Relaxed point defects in BiIn2Se4I (Pnma)

Each is one defect in a periodic cell, named by the atoms that it adds and removes. Nearby atoms may have rearranged, and its site needn't be the most stable one. Unless it was free, the lattice is the bulk crystal's, which may come from another functional.

One interstitial Ca atom (Bi12CaI12In24Se48, charge +2), loosely relaxed in r2SCAN+rVV10:
97
Lattice="0 -12.305 0 -13.7061 0 0 0 0 -16.8201" pbc="T T T"
Se -8.386 -11.263 -16.572
Se -8.381 -7.155 -16.571
Se -8.392 -3.056 -16.574
Se -1.46 -9.212 -16.237
Se -1.475 -5.086 -16.245
Se -1.475 -1.037 -16.245
Bi -13.144 -11.24 -15.092
Bi -13.145 -7.186 -15.089
Bi -13.129 -3.061 -15.082
In -5.376 -9.213 -14.574
In -5.422 -5.149 -14.596
In -5.419 -0.977 -14.597
Se -11.272 -9.212 -14.501
Se -11.281 -5.123 -14.501
Se -11.281 -0.993 -14.501
Se -3.829 -11.272 -14.108
Se -3.828 -7.156 -14.106
Se -3.884 -3.063 -14.113
I -7.705 -9.208 -13.121
I -7.717 -5.11 -13.123
I -7.717 -1.005 -13.129
I -0.769 -5.305 -12.28
I -0.767 -0.812 -12.272
I -0.878 -9.209 -12.225
Ca -2.68 -3.056 -11.413
Se -10.655 -3.051 -11.265
Se -10.662 -11.223 -11.161
Se -10.662 -7.181 -11.174
In -12.285 -9.199 -10.77
Se -4.526 -9.207 -10.834
In -12.161 -5.099 -10.763
Se -4.554 -5.119 -10.789
In -12.159 -1.001 -10.759
Se -4.553 -0.986 -10.792
Bi -6.49 -11.162 -10.296
Bi -6.493 -7.248 -10.292
Bi -6.499 -3.047 -10.276
Se -8.326 -9.204 -9.111
Se -8.381 -5.1 -9.097
Se -8.386 -1.012 -9.094
Se -1.655 -11.301 -8.725
Se -1.647 -7.142 -8.733
Se -1.697 -3.06 -8.652
In -10.391 -3.047 -8.459
In -10.534 -11.268 -8.403
In -3.373 -9.22 -8.423
In -10.52 -7.13 -8.414
In -3.472 -5.171 -8.33
In -3.492 -0.969 -8.31
Se -12.247 -9.197 -8.152
Se -12.222 -5.059 -8.166
Se -12.226 -1.044 -8.162
Se -5.475 -11.257 -7.764
Se -5.467 -7.164 -7.767
Se -5.472 -3.047 -7.742
Bi -7.419 -9.212 -6.513
Bi -7.441 -5.11 -6.532
Bi -7.439 -1.015 -6.53
In -1.527 -11.255 -6.11
Se -9.328 -11.24 -6.054
Se -9.326 -7.176 -6.054
In -1.519 -7.178 -6.118
Se -9.324 -3.062 -6.02
In -1.624 -3.062 -5.946
Se -3.097 -9.212 -5.679
Se -3.121 -5.151 -5.623
Se -3.121 -0.975 -5.604
I -12.869 -3.051 -4.797
I -12.874 -11.265 -4.744
I -12.867 -7.15 -4.747
I -5.995 -11.257 -3.834
I -5.992 -7.164 -3.837
I -5.987 -3.056 -3.824
Se -9.844 -9.207 -2.836
Se -9.844 -5.11 -2.84
Se -9.847 -1.004 -2.842
Se -2.402 -11.268 -2.478
Se -2.402 -7.16 -2.479
Se -2.362 -3.065 -2.544
In -8.295 -11.261 -2.362
In -8.289 -7.157 -2.362
In -8.295 -3.055 -2.365
Bi -0.519 -9.214 -1.974
Bi -0.499 -5.125 -1.973
Bi -0.499 -0.997 -1.973
Se -12.203 -11.259 -0.795
Se -12.2 -7.165 -0.791
Se -12.196 -3.058 -0.783
Se -5.269 -9.215 -0.366
Se -5.254 -5.09 -0.377
Se -5.256 -1.032 -0.379
In -10.128 -9.209 -0.097
In -10.139 -5.11 -0.094
In -3.469 -3.059 -0.115
In -10.141 -1.008 -0.094
In -3.505 -11.267 -0.047
In -3.504 -7.163 -0.047

One interstitial Ca atom (Bi12CaI12In24Se48), loosely relaxed in r2SCAN+rVV10:
97
Lattice="0 -12.305 0 -13.7061 0 0 0 0 -16.8201" pbc="T T T"
In -10.177 -5.203 -16.754
Se -8.139 -2.705 -16.612
Se -8.448 -11.264 -16.547
Se -8.21 -7.331 -16.528
Se -1.455 -9.287 -16.189
Se -1.495 -5.108 -16.172
Se -1.492 -0.985 -16.197
Bi -13.274 -11.179 -15.01
Bi -13.298 -7.226 -14.957
Bi -13.369 -3.041 -14.959
In -5.48 -9.233 -14.657
In -5.374 -0.978 -14.663
In -5.315 -5.103 -14.613
Se -11.354 -1.029 -14.48
Se -11.339 -9.201 -14.434
Se -3.852 -7.214 -14.196
Ca -9.558 -3.276 -14.189
Se -3.889 -11.235 -14.1
Se -3.853 -3.029 -14.093
Se -11.709 -5.135 -13.916
I -7.708 -9.306 -13.079
I -7.607 -5.361 -13.059
I -7.647 -0.984 -13.055
I -0.862 -9.26 -12.172
I -0.857 -1.059 -12.17
I -1.129 -5.158 -11.953
Se -10.643 -11.281 -11.247
Se -10.602 -7.246 -11.169
Se -10.603 -3.037 -11.249
In -12.228 -5.154 -11.07
In -12.213 -9.252 -10.775
Se -4.43 -9.219 -10.773
Se -4.489 -5.155 -10.773
In -12.197 -1.01 -10.806
Se -4.435 -1.038 -10.773
Bi -6.314 -11.266 -10.232
Bi -6.342 -7.22 -10.201
Bi -6.326 -3.076 -10.215
Se -8.332 -9.283 -9.081
Se -8.339 -5.117 -9.076
Se -8.334 -1.026 -9.082
Se -1.584 -11.283 -8.662
Se -1.586 -7.187 -8.651
Se -1.593 -3.065 -8.654
In -10.377 -11.284 -8.469
In -10.493 -7.137 -8.453
In -10.374 -3.113 -8.462
In -3.332 -5.127 -8.355
In -3.337 -9.236 -8.336
Se -12.202 -5.079 -8.34
In -3.344 -1.021 -8.341
Se -12.176 -9.258 -8.162
Se -12.131 -1.048 -8.199
Se -5.404 -11.286 -7.685
Se -5.415 -7.185 -7.672
Se -5.406 -3.096 -7.685
Bi -7.438 -9.242 -6.519
Bi -7.447 -5.135 -6.496
Bi -7.427 -1.033 -6.511
Se -9.344 -7.192 -6.057
Se -9.313 -11.299 -6.01
In -1.496 -11.28 -6.04
In -1.507 -7.178 -6.046
Se -9.321 -3.077 -6.013
In -1.502 -3.074 -6.046
Se -3.056 -9.232 -5.589
Se -3.057 -5.126 -5.595
Se -3.055 -1.022 -5.588
I -12.823 -11.258 -4.706
I -12.85 -7.148 -4.676
I -12.839 -3.071 -4.681
I -6.035 -11.292 -3.772
I -5.995 -7.197 -3.8
I -6.019 -3.066 -3.778
Se -9.893 -9.196 -2.775
Se -9.828 -5.164 -2.849
Se -9.915 -1.029 -2.84
Se -2.336 -11.259 -2.495
Se -2.358 -3.089 -2.457
In -8.372 -11.272 -2.35
Se -2.357 -7.172 -2.411
In -8.373 -3.104 -2.361
In -8.281 -7.178 -2.283
Bi -0.468 -9.238 -1.928
Bi -0.452 -5.109 -1.873
Bi -0.444 -1.061 -1.911
Se -12.231 -11.271 -0.694
Se -12.263 -3.04 -0.652
Se -12.239 -7.18 -0.633
Se -5.284 -9.254 -0.437
Se -5.314 -5.045 -0.393
Se -5.206 -0.965 -0.43
In -3.478 -11.24 -0.093
In -3.647 -7.141 -0.12
In -3.481 -3.029 -0.054
In -10.219 -0.967 -0.116
In -10.12 -9.176 -0.008
